Relaxed surfaces of Nd3Ga3Al2SnO14 (P321)

Miller indices refer to the conventional cell with roughly a = 8.2 Å, c = 5.1 Å. A slab's termination, or an adsorbate's site, needn't be the most stable one. Unless it was free, the lattice is the bulk crystal's, which may come from another functional.

A (11-21) slab (8 Al, 12 Ga, 12 Nd, 56 O and 4 Sn atoms), relaxed in r2SCAN with the first 37 atoms held:
92
Lattice="9.6176 0 0 -0.7473 9.5885 0 0 0 28.187" pbc="T T F"
Al 0.501 4.007 11.78
O 8.368 4.205 11.818
Al 4.168 1.04 12.029
O 0.658 2.263 11.981
Nd 7.387 2.052 12.13
Nd 1.472 7.524 12.13
O 5.843 5.463 12.284
O 8.773 7.095 12.518
Ga 7.624 5.67 12.692
Ga 5.06 8.041 12.692
O 1.423 5.003 12.864
Nd 3.932 4.251 13.046
O 5.341 0.217 13.055
O 3.256 1.968 13.218
O 3.542 7.118 13.244
O 0.464 9.362 13.274
Ga 1.461 1.579 13.514
Sn 8.123 8.781 13.497
O 6.391 7.762 13.93
O 8.447 1.124 14.057
O 5.953 2.97 14.13
O 7.872 5.221 14.481
O 1.079 2.702 14.919
Al 3.208 6.933 14.965
O 1.458 7.132 15.003
Al 6.875 3.966 15.214
O 3.366 5.19 15.166
Nd 4.927 0.863 15.315
Nd 0.477 4.979 15.315
O 8.55 8.39 15.469
O 2.61 0.433 15.703
Ga 8.515 1.379 15.877
Ga 0.714 8.597 15.877
O 4.13 7.93 16.049
O 8.048 3.144 16.24
Nd 6.64 7.178 16.231
O 5.964 4.895 16.402
O -0.239 6.443 8.094
O 1.544 9.162 8.279
O 5.446 1.356 8.565
O 3.985 6.199 8.713
Al 7.119 1.048 8.799
Al 0.598 7.748 8.84
O 6.463 8.946 8.832
Nd 3.646 8.561 9.036
O 2.997 3.104 9.095
Nd 8.389 4.767 9.109
O 6.035 4.188 9.348
O 8.372 2.063 9.382
Ga 4.77 2.85 9.443
Ga 2.522 5.098 9.526
Nd 1.399 1.317 9.701
O 1.812 6.947 9.914
O -0.345 8.724 10.012
O 0.853 4.3 10.064
O 7.246 6.492 10.176
Ga 7.498 8.313 10.222
Sn 5.304 5.861 10.277
O 4.86 7.791 10.902
O 3.185 0.107 10.951
O 3.626 4.942 10.996
O 5.166 2.259 11.239
O 7.162 9.368 11.752
O 6.942 0.496 16.432
Sn 1.925 2.114 16.692
Ga 4.175 4.532 16.652
O 3.984 2.679 16.751
O 0.222 1.082 17.087
O 1.579 4.032 17.285
O 8.627 5.97 17.465
O 0.925 8.243 17.748
O 3.989 5.677 18.053
Al 6.655 0.306 18.166
O 6.033 8.135 18.283
O 4.925 0.475 18.436
Nd 3.265 7.825 18.386
Nd 7.822 3.758 18.523
O 2.398 1.536 18.639
Al -0.058 6.985 18.572
Ga 4.125 2.139 18.729
O 7.74 1.318 19.03
O 5.512 3.253 19.117
Ga 1.542 4.337 19.187
Nd 0.271 0.795 19.347
O 1.311 6.163 19.327
O 0.153 3.189 19.614
O 8.427 7.932 19.676
Sn 4.749 5.026 19.81
O 6.779 5.407 19.846
Ga 6.68 7.233 19.757
O 3.137 3.868 20.059
O 4.784 7.002 20.345

A (10-12) slab (10 Al, 15 Ga, 15 Nd, 70 O and 5 Sn atoms), relaxed in r2SCAN with the first 39 atoms held:
115
Lattice="8.1521 0 0 0 15.0137 0 0 0 27.1787" pbc="T T F"
O 0.681 5.356 11.54
Al 0 6.96 11.802
Ga 5.084 7.599 11.783
O 0.889 10.569 11.763
O 3.808 11.215 11.878
O 6.881 3.135 11.995
O 1.539 2.698 12.153
Nd 6.402 13.898 12.22
O 5.615 9.145 12.626
Nd 2.326 12.959 12.559
O 2.805 8.709 12.784
O 7.884 0.628 12.901
O 4.965 1.274 13.016
Ga 1.008 4.244 12.996
Al 4.076 4.883 12.977
O 4.757 6.487 13.239
O 2.506 0.165 13.417
O 0 7.551 13.436
Ga 6.136 2.602 13.589
Sn 4.076 10.109 13.589
Nd 7.576 10.109 13.589
O 0 12.666 13.743
O 2.506 5.039 13.762
O 4.757 13.73 13.94
Al 4.076 0.321 14.201
Ga 1.008 0.96 14.183
O 4.965 3.929 14.163
O 7.884 4.575 14.278
O 2.805 11.509 14.395
Nd 2.326 7.258 14.619
O 5.615 11.072 14.552
O 1.539 2.505 15.026
Nd 6.402 6.319 14.959
O 6.881 2.069 15.184
O 3.808 9.002 15.3
O 0.889 9.648 15.415
Ga 5.084 12.618 15.396
Al 0 13.257 15.377
O 0.681 14.861 15.638
O 5.584 7.771 7.618
O 2.396 2.751 7.815
O 8.053 0.439 8.084
O 2.331 7.607 8.098
Nd 2.355 11.188 8.14
Al 3.962 3.243 8.244
O 5.07 14.516 8.175
Ga 0.967 1.951 8.496
O 2.322 13.491 8.498
O 4.242 4.851 8.628
Nd 7.517 8.129 8.746
Ga 6.218 0.693 8.783
O 7.958 5.917 8.798
Sn 4.117 8.151 8.823
O 5.131 2.241 9.015
O 0.345 10.785 8.97
O 4.325 11.929 9.087
Al 4.01 13.66 9.233
Ga 0.927 14.333 9.329
O 8.004 2.965 9.504
Nd 2 5.784 9.488
O 3.011 9.743 9.706
O 5.62 9.26 9.837
Nd 6.337 4.665 9.972
O 1.575 0.93 10.076
O 6.82 0.418 10.501
O 3.793 7.131 10.541
Ga 4.982 10.865 10.475
Al 8.129 11.487 10.526
O 0.889 7.92 10.644
O 0.603 13.168 10.714
O 3.972 14.23 10.915
O 6.57 6.804 11.028
Sn 8.123 1.803 11.241
Ga 2.059 9.223 11.197
O 6.518 11.737 11.157
Nd 3.591 1.733 11.276
O 4.139 4.034 11.455
O 4.139 1.169 15.724
Sn 8.123 3.401 15.937
Nd 3.591 3.471 15.903
O 6.518 8.48 16.021
Ga 2.059 10.994 15.981
O 6.57 13.413 16.15
O 3.972 5.987 16.264
O 0.603 7.05 16.465
O 0.889 12.298 16.535
O 3.793 13.086 16.637
O 6.82 4.785 16.678
Al 8.129 8.73 16.653
Ga 4.982 9.353 16.704
O 1.575 4.274 17.102
Nd 6.337 0.539 17.207
O 5.62 10.957 17.342
O 3.011 10.474 17.472
O 8.004 2.238 17.674
Nd 2 14.434 17.691
Ga 0.927 5.885 17.85
Al 4.01 6.557 17.946
O 4.325 8.288 18.091
O 5.131 2.963 18.164
O 0.345 9.432 18.209
Ga 6.218 4.511 18.396
Sn 4.117 12.066 18.356
Nd 7.517 12.088 18.433
O 7.958 14.3 18.381
O 4.242 0.353 18.551
Ga 0.967 3.253 18.683
O 2.322 6.726 18.681
Al 3.962 1.96 18.934
O 5.07 5.701 19.004
Nd 2.355 9.029 19.039
O 8.053 4.764 19.095
O 2.331 12.61 19.081
O 2.396 2.452 19.364
O 5.584 12.447 19.561

A (20-21) slab (8 Al, 12 Ga, 12 Nd, 56 O and 4 Sn atoms), relaxed in r2SCAN with the first 38 atoms held:
92
Lattice="8.1521 0 0 4.0761 12.41 0 0 0 27.3424" pbc="T T F"
Nd 6.402 6.67 11.611
Al 8.152 3.782 11.652
O 10.658 8.407 11.843
O 9.691 11.247 11.797
O 2.805 1.788 11.866
Sn 4.076 0.181 12.022
Nd 7.576 0.181 12.022
Ga 5.084 3.272 12.038
Ga 9.16 9.499 12.006
O 5.615 1.524 12.247
O 6.582 4.364 12.2
O 6.881 10.983 12.178
Nd 2.326 6.101 12.432
Al 4.076 8.989 12.392
O 3.808 4.286 12.889
O 4.757 7.531 13.11
O 9.041 3.693 13.17
O 4.076 10.418 13.381
Ga 2.06 2.279 13.473
O 8.152 6.55 13.566
O 0.889 0.865 13.776
O 8.833 9.437 13.837
O 3.808 0.272 14.057
Nd 6.402 10.866 14.514
Al 8.152 7.979 14.555
O 6.582 0.194 14.746
O 5.615 3.034 14.7
O 2.805 5.985 14.769
Ga 5.084 1.286 14.909
Sn 4.076 4.377 14.925
Nd 7.576 4.377 14.925
Ga 5.084 7.469 14.941
O 2.805 2.77 15.081
O 6.582 8.561 15.103
O 5.615 5.721 15.15
Al 8.152 0.776 15.295
Nd 10.478 10.298 15.336
O 3.808 8.483 15.792
O 0.502 0.981 8.088
O 4.276 10.156 8.189
O 7.814 4.104 8.283
O 9.536 6.931 8.631
Al 4.071 11.785 8.659
Nd 6.789 2.289 8.803
O 2.493 4.064 8.929
Ga 9.064 5.175 8.968
O 10.548 12.269 9.054
Nd 3.609 8.317 9.173
Sn 8.101 8.282 9.212
O 7.341 10.228 9.161
O 6.499 7.155 9.258
O 9.759 9.518 9.285
Ga 9.071 11.234 9.437
Nd 2.087 1.699 9.571
Al 3.879 4.635 9.743
O 3.917 0.263 9.955
O 4.942 3.347 10.095
O 4.973 11.945 10.253
O 3.99 6.146 10.487
Ga 6.122 10.5 10.545
O 8.14 2.282 10.73
O 8.856 5.189 10.853
O 5 9.085 10.901
O 7.954 8.388 11.226
O 4.735 11.716 16.031
O 9.108 7.906 16.053
O 8.106 2.206 16.256
Ga 10.169 6.447 16.479
O 8.251 10.973 16.472
O 4.78 1.431 16.713
O 9.025 4.953 16.663
O 3.838 4.375 16.958
Nd 2.12 2.782 17.383
Al 4.076 0 17.505
Ga 5.014 5.651 17.598
O 10.943 10.003 17.625
O 5.769 7.312 17.732
Sn 4.202 8.585 17.756
O 2.408 0.485 17.877
O 6.414 4.482 17.914
O 3.249 6.767 17.856
Ga 5.1 11.662 17.916
Nd 6.67 2.005 18.213
Nd 7.939 8.675 18.162
Al 8.105 4.987 18.291
O 5.622 9.93 18.269
O 8.617 3.369 18.831
O 8.401 6.592 18.759
O 11.806 12.317 18.827
O 5.158 0.221 18.878
Ga 10.269 11.106 19.041
O 9.147 9.851 19.627

A (21-31) slab (10 Al, 15 Ga, 15 Nd, 70 O and 5 Sn atoms), relaxed in r2SCAN with the first 44 atoms held:
115
Lattice="9.6176 0 0 1.9604 12.9143 0 0 0 28.3423" pbc="T T F"
O 5.341 2.458 12.127
Ga 5.808 0.658 12.21
Ga 1.461 3.891 12.236
O 7.872 7.659 12.275
Al 3.208 9.437 12.321
O 11.075 9.639 12.309
O 11.481 12.612 12.275
O 1.211 2.082 12.448
O 5.953 5.39 12.489
O 8.55 10.973 12.451
Sn 8.87 1.573 12.808
Ga 10.331 11.274 12.795
O 8.447 3.584 12.874
O 3.366 7.797 12.946
O 6.25 12.814 12.973
Nd 10.095 7.629 13.142
O 4.13 10.671 13.126
O 1.079 5.326 13.32
Al 6.875 6.624 13.294
O 7.139 0.693 13.478
Nd 6.64 9.986 13.488
Nd 4.927 3.641 14.157
O 5.964 7.817 14.217
O 8.048 6.079 14.491
O 2.61 3.32 14.64
Ga 8.515 4.28 14.575
Ga 4.169 7.513 14.6
O 10.58 11.28 14.639
Al 3.956 0.145 14.686
O 2.205 0.347 14.674
O 9.298 1.681 14.815
O 3.919 5.704 14.813
O 8.661 9.012 14.854
Ga 1.461 1.982 15.16
Sn 1.96 5.195 15.172
O 1.537 7.205 15.239
O 6.997 3.521 15.338
O 6.074 11.419 15.311
O 4.878 1.378 15.491
Nd 3.185 11.251 15.507
O 3.787 8.948 15.685
Al 9.583 10.246 15.659
O 9.846 4.315 15.843
Nd 7.387 0.694 15.853
O 2.289 10.218 7.953
O 5.093 10.724 8.628
Al 3.471 11.251 8.56
Nd 10.901 9.245 9.616
O 2.965 12.536 9.618
O 8.479 9.147 9.749
O 8.22 6.049 9.947
Ga 5.187 9.455 9.902
O 5.125 4.263 10.047
O 5.734 7.68 10.036
O 10.008 11.367 10.042
Al 9.889 5.76 10.243
Ga 8.969 -0.001 10.317
O 3.234 1.688 10.426
Ga 7.526 7.706 10.42
O 5.745 0.014 10.488
Sn 8.041 11.02 10.5
O 1.382 7.004 10.563
O 3.469 9.28 10.572
O 10.09 4.16 10.65
O 8.238 1.607 10.808
Al 4.153 3.025 10.877
Nd 7.236 3.889 10.881
Nd 4.123 6.199 11.147
O 6.302 10.222 11.154
Nd 2.364 0.163 11.698
O 3.247 4.213 11.884
Nd 7.58 7.259 16.488
O 8.661 11.447 16.484
O 10.776 9.722 16.836
Ga 6.897 11.136 16.914
O 1.763 2.011 17
Ga 1.489 7.901 16.955
Al 6.589 3.742 17.063
O 5.309 6.928 17.053
O 2.33 5.285 17.235
O 11.394 12.657 17.207
O 4.879 4.043 17.277
O 6.71 9.371 17.413
Sn 4.649 8.803 17.524
O 6.776 2.093 17.648
O 4.281 10.793 17.591
O 7.549 5.079 17.686
O 9.553 7.217 17.693
Nd 4.011 1.837 17.938
Ga 4.058 5.672 17.851
O 6.698 12.581 17.934
Al 0.758 0.989 18.058
O 2.921 7.85 18.088
Nd 9.864 4.43 18.248
O 9.356 2.217 18.81
Nd 10.546 10.951 18.932
O 2.028 0.348 19.074
Ga 7.576 1.934 19.394
Ga 4.287 11.495 19.383
Al 9.328 7.438 19.491
O 5.093 8.771 19.505
O 8.3 10.626 19.532
Ga 6.823 9.486 19.554
O 7.477 0.111 19.745
O 4.362 5.925 19.653
O 7.629 7.827 19.728
Sn 7.455 12.48 19.818
Nd 6.717 5.552 19.909
O 10.51 8.615 19.938
O 4.9 1.401 19.997
O 9.337 5.771 19.983
O 2.886 10.51 20.081
O 7.169 3.481 20.188
Nd 3.054 8.157 20.333
O 5.918 11.165 20.261
